Relaxed structures from a DFT study of cyclo[C(CC)CCH(O)CCHCH] adsorbed on Mo(111)

They can include metastable forms and reference structures, such as a clean host or a free molecule. Learned potentials proposed many of the starting structures, and made any amorphous part.

A slab (C8H3Mo84O), relaxed in rev-vdW-DF2 with the first 42 atoms held:
96
Lattice="11.7814 0 0 -5.8907 10.203 0 0 0 25" pbc="T T F"
Mo 9.257 0.486 6
Mo 1.683 1.943 6
Mo 5.891 3.401 6
Mo -1.683 4.859 6
Mo 2.525 6.316 6
Mo 6.732 7.774 6
Mo -0.841 9.231 6
Mo 6.732 0.972 6.909
Mo -0.841 2.429 6.909
Mo 3.366 3.887 6.909
Mo 7.574 5.344 6.909
Mo 0 6.802 6.909
Mo 4.208 8.26 6.909
Mo -3.366 9.717 6.909
Mo 0 0 7.818
Mo 4.208 1.458 7.818
Mo 8.415 2.915 7.818
Mo 0.842 4.373 7.818
Mo 5.049 5.83 7.818
Mo -2.525 7.288 7.818
Mo 1.683 8.745 7.818
Mo 9.257 0.486 8.727
Mo 1.683 1.943 8.727
Mo 5.891 3.401 8.727
Mo -1.683 4.859 8.727
Mo 2.525 6.316 8.727
Mo 6.732 7.774 8.727
Mo -0.841 9.231 8.727
Mo 6.732 0.972 9.636
Mo -0.841 2.429 9.636
Mo 3.366 3.887 9.636
Mo 7.574 5.344 9.636
Mo 0 6.802 9.636
Mo 4.208 8.26 9.636
Mo -3.366 9.717 9.636
Mo 0 0 10.545
Mo 4.208 1.458 10.545
Mo 8.415 2.915 10.545
Mo 0.842 4.373 10.545
Mo 5.049 5.83 10.545
Mo -2.525 7.288 10.545
Mo 1.683 8.745 10.545
Mo -0.865 9.23 11.445
Mo 9.262 0.496 11.464
Mo 1.674 1.933 11.473
Mo 5.9 3.404 11.466
Mo -1.679 4.859 11.474
Mo 2.529 6.299 11.459
Mo 6.73 7.781 11.479
Mo 6.743 0.99 12.331
Mo -0.848 2.418 12.41
Mo 3.366 3.868 12.402
Mo 7.584 5.359 12.418
Mo 0.003 6.773 12.357
Mo 4.203 8.258 12.41
Mo -3.391 9.705 12.382
Mo 1.667 8.728 13.197
Mo 11.765 0.001 13.346
Mo 4.19 1.456 13.297
Mo 8.421 2.921 13.293
Mo 0.842 4.373 13.315
Mo 5.051 5.824 13.31
Mo -2.521 7.289 13.337
Mo -0.847 9.227 14.056
Mo 5.898 3.434 14.24
Mo 2.507 6.311 14.229
Mo 9.21 0.443 14.273
Mo 1.693 1.908 14.264
Mo -1.701 4.879 14.269
Mo 6.752 7.788 14.28
Mo 6.644 1.033 15.007
Mo 3.381 3.847 15.04
Mo 4.188 8.189 15.034
Mo -0.803 2.496 15.098
Mo 7.588 5.399 15.072
Mo -0.012 6.79 15.077
Mo -3.332 9.682 15.091
Mo 11.607 0.023 15.82
Mo 4.266 1.363 15.813
Mo 8.429 2.868 15.787
Mo 0.873 4.329 15.78
Mo 5.047 5.804 15.762
Mo 1.568 8.747 15.762
Mo -2.382 7.354 15.855
C 9.762 1.078 16.353
C 8.392 0.834 16.615
C 6.098 0.143 16.917
C -0.334 8.058 17.038
O -2.189 9.834 16.972
C 1.559 10.194 17.43
C -0.875 9.435 17.465
C 0.917 7.822 17.755
H 1.227 6.807 18.016
C 1.854 8.892 18.028
H 2.801 8.683 18.526
H -0.953 9.48 18.566

A slab (C8H3Mo84O), relaxed in rev-vdW-DF2 with the first 42 atoms held:
96
Lattice="11.7814 0 0 -5.8907 10.203 0 0 0 25" pbc="T T F"
Mo 9.257 0.486 6
Mo 1.683 1.943 6
Mo 5.891 3.401 6
Mo -1.683 4.859 6
Mo 2.525 6.316 6
Mo 6.732 7.774 6
Mo -0.841 9.231 6
Mo 6.732 0.972 6.909
Mo -0.841 2.429 6.909
Mo 3.366 3.887 6.909
Mo 7.574 5.344 6.909
Mo 0 6.802 6.909
Mo 4.208 8.26 6.909
Mo -3.366 9.717 6.909
Mo 0 0 7.818
Mo 4.208 1.458 7.818
Mo 8.415 2.915 7.818
Mo 0.842 4.373 7.818
Mo 5.049 5.83 7.818
Mo -2.525 7.288 7.818
Mo 1.683 8.745 7.818
Mo 9.257 0.486 8.727
Mo 1.683 1.943 8.727
Mo 5.891 3.401 8.727
Mo -1.683 4.859 8.727
Mo 2.525 6.316 8.727
Mo 6.732 7.774 8.727
Mo -0.841 9.231 8.727
Mo 6.732 0.972 9.636
Mo -0.841 2.429 9.636
Mo 3.366 3.887 9.636
Mo 7.574 5.344 9.636
Mo 0 6.802 9.636
Mo 4.208 8.26 9.636
Mo -3.366 9.717 9.636
Mo 0 0 10.545
Mo 4.208 1.458 10.545
Mo 8.415 2.915 10.545
Mo 0.842 4.373 10.545
Mo 5.049 5.83 10.545
Mo -2.525 7.288 10.545
Mo 1.683 8.745 10.545
Mo -1.674 4.863 11.445
Mo 9.263 0.476 11.468
Mo 1.677 1.944 11.48
Mo 5.873 3.399 11.459
Mo 2.522 6.309 11.469
Mo 6.737 7.774 11.467
Mo -0.84 9.239 11.473
Mo 7.577 5.357 12.328
Mo 6.735 0.953 12.378
Mo -0.849 2.418 12.399
Mo 3.342 3.878 12.382
Mo -0.002 6.8 12.385
Mo 4.21 8.247 12.404
Mo -3.359 9.736 12.422
Mo 8.41 2.905 13.224
Mo 4.202 1.465 13.332
Mo 0.832 4.359 13.316
Mo 5.042 5.828 13.3
Mo -2.53 7.29 13.294
Mo 1.683 8.751 13.306
Mo 5.89 10.199 13.32
Mo 5.887 3.401 14.085
Mo 9.236 0.489 14.25
Mo -1.719 4.835 14.157
Mo 6.747 7.806 14.231
Mo 1.692 1.965 14.3
Mo 2.523 6.294 14.264
Mo -0.86 9.263 14.264
Mo 7.512 5.399 15.028
Mo -0.008 6.843 15.006
Mo 4.221 8.225 15.039
Mo 6.719 0.964 15.073
Mo -0.88 2.337 15.092
Mo 3.395 3.885 15.095
Mo -3.345 9.731 15.07
Mo 4.315 1.481 15.838
Mo 0.642 4.382 15.789
Mo 5.104 5.779 15.813
Mo -2.48 7.127 15.799
Mo 1.688 8.7 15.759
Mo 5.9 10.157 15.773
Mo 8.382 3.01 15.893
C -1.427 4.202 16.293
C -2.586 4.991 16.726
C 6.169 2.267 17.002
O 4.411 4.132 16.982
C 6.807 4.574 16.975
C 5.689 3.665 17.463
C 8.103 4.34 17.56
C 7.385 1.967 17.74
H 7.638 0.933 17.993
C 8.31 2.997 18.133
H 5.614 3.66 18.567
H 9.21 2.746 18.695

A slab (C8H3Mo84O), relaxed in rev-vdW-DF2 with the first 42 atoms held:
96
Lattice="11.7814 0 0 -5.8907 10.203 0 0 0 25" pbc="T T F"
Mo 9.257 0.486 6
Mo 1.683 1.943 6
Mo 5.891 3.401 6
Mo -1.683 4.859 6
Mo 2.525 6.316 6
Mo 6.732 7.774 6
Mo -0.841 9.231 6
Mo 6.732 0.972 6.909
Mo -0.841 2.429 6.909
Mo 3.366 3.887 6.909
Mo 7.574 5.344 6.909
Mo 0 6.802 6.909
Mo 4.208 8.26 6.909
Mo -3.366 9.717 6.909
Mo 0 0 7.818
Mo 4.208 1.458 7.818
Mo 8.415 2.915 7.818
Mo 0.842 4.373 7.818
Mo 5.049 5.83 7.818
Mo -2.525 7.288 7.818
Mo 1.683 8.745 7.818
Mo 9.257 0.486 8.727
Mo 1.683 1.943 8.727
Mo 5.891 3.401 8.727
Mo -1.683 4.859 8.727
Mo 2.525 6.316 8.727
Mo 6.732 7.774 8.727
Mo -0.841 9.231 8.727
Mo 6.732 0.972 9.636
Mo -0.841 2.429 9.636
Mo 3.366 3.887 9.636
Mo 7.574 5.344 9.636
Mo 0 6.802 9.636
Mo 4.208 8.26 9.636
Mo -3.366 9.717 9.636
Mo 0 0 10.545
Mo 4.208 1.458 10.545
Mo 8.415 2.915 10.545
Mo 0.842 4.373 10.545
Mo 5.049 5.83 10.545
Mo -2.525 7.288 10.545
Mo 1.683 8.745 10.545
Mo -1.691 4.866 11.446
Mo 9.251 0.489 11.465
Mo 1.692 1.929 11.46
Mo 5.883 3.397 11.474
Mo 2.533 6.328 11.468
Mo 6.741 7.774 11.471
Mo -0.839 9.225 11.479
Mo -0.856 2.422 12.326
Mo 6.708 0.967 12.421
Mo 3.381 3.892 12.376
Mo 7.572 5.335 12.385
Mo 0.009 6.795 12.399
Mo 4.213 8.264 12.403
Mo -3.351 9.696 12.384
Mo 0.847 4.371 13.225
Mo 4.198 1.445 13.331
Mo 8.41 2.91 13.297
Mo 5.038 5.83 13.307
Mo -2.513 7.283 13.314
Mo 1.678 8.748 13.32
Mo 5.889 10.194 13.297
Mo 1.676 1.937 14.086
Mo 9.209 0.488 14.228
Mo -1.657 4.838 14.162
Mo 2.522 6.3 14.239
Mo 5.863 3.372 14.267
Mo 6.741 7.789 14.268
Mo -0.872 9.228 14.295
Mo -0.867 2.345 15.027
Mo 7.528 5.317 15.008
Mo 4.22 8.289 15.038
Mo 6.702 0.98 15.075
Mo 3.372 3.879 15.07
Mo 0.089 6.818 15.093
Mo -3.389 9.742 15.096
Mo 0.003 0.079 15.813
Mo 4.119 1.543 15.837
Mo 8.516 3.035 15.806
Mo 5.072 5.864 15.761
Mo -2.447 7.112 15.785
Mo 1.711 8.779 15.776
Mo 0.761 4.306 15.888
C -1.258 5.409 16.29
C -1.357 4.011 16.723
O 1.774 0.295 16.983
C 0.198 2.15 16.976
C 2.517 2.746 17.002
C 1.543 1.636 17.464
C -0.245 3.392 17.556
C 2.169 3.954 17.732
H 2.939 4.689 17.984
C 0.815 4.243 18.127
H 1.586 1.575 18.567
H 0.584 5.149 18.688
